Relaxed structures from a DFT study of the gas-phase ligand exchange SiH3N(CH3)2 + Al(CH3)3 → SiH2(CH3)(N(CH3)2) + AlH(CH3)2

They can include metastable forms and fragments. Learned potentials proposed many of the starting structures.

A free molecule (3 C, 11 H, 1 N and 1 Si atoms, singlet), relaxed in ωB97X-D3(BJ):
16
pbc="F F F"
C 0.258 -1.274 -1.805
H 0.031 -2.248 -2.268
H -0.145 -0.485 -2.46
H 1.353 -1.162 -1.77
Si -0.485 -1.166 -0.089
H -1.961 -1.329 -0.201
H 0.093 -2.255 0.747
N -0.197 0.317 0.736
C -0.941 1.511 0.385
H -1.113 2.141 1.277
H -1.926 1.24 -0.026
H -0.418 2.136 -0.367
C 1.097 0.59 1.331
H 1.596 -0.352 1.608
H 0.985 1.192 2.251
H 1.773 1.146 0.65

The products' complex (1 Al, 5 C, 18 H, 1 N and 1 Si atoms, singlet), relaxed in ωB97X-D3(BJ):
26
pbc="F F F"
C 0.415 -0.248 1.705
H 1.443 -0.47 1.39
H 0.39 0.786 2.081
H 0.128 -0.933 2.521
N -0.504 -0.379 0.555
C -1.903 -0.165 0.994
H -2.232 -0.972 1.672
H -1.983 0.797 1.518
H -2.563 -0.138 0.116
Si -0.382 -1.999 -0.217
H -0.507 -2.954 0.924
H -1.564 -2.153 -1.089
H -0.631 0.192 -2.132
Al -0.053 1.031 -0.875
C -1.064 2.639 -0.334
H -0.771 3.482 -0.986
H -0.835 2.962 0.699
H -2.16 2.546 -0.416
C 1.228 -2.267 -1.094
H 2.09 -2.112 -0.429
H 1.257 -3.311 -1.446
H 1.323 -1.6 -1.962
C 1.911 1.255 -0.799
H 2.224 1.909 -1.633
H 2.233 1.766 0.126
H 2.508 0.333 -0.89

The reactants' complex (1 Al, 5 C, 18 H, 1 N and 1 Si atoms, singlet), relaxed in ωB97X-D3(BJ):
26
pbc="F F F"
C -0.121 -1.843 0.913
H 0.492 -1.608 1.793
H -1.175 -1.675 1.171
H 0.025 -2.905 0.647
N 0.262 -0.954 -0.207
C 1.718 -1.038 -0.459
H 2.032 -2.084 -0.613
H 1.975 -0.447 -1.348
H 2.264 -0.62 0.4
Si -0.661 -1.367 -1.677
H -2.066 -1.618 -1.303
H -0.061 -2.619 -2.215
H -0.51 -0.276 -2.659
Al -0.207 1.006 0.305
C -2.165 1.05 -0.014
H -2.467 1.022 -1.075
H -2.74 0.268 0.513
H -2.535 2.016 0.379
C 0.88 2.085 -0.949
H 0.759 1.816 -2.013
H 1.961 2.065 -0.723
H 0.569 3.143 -0.866
C 0.355 1.106 2.2
H 0.33 2.163 2.523
H -0.303 0.554 2.895
H 1.389 0.761 2.382
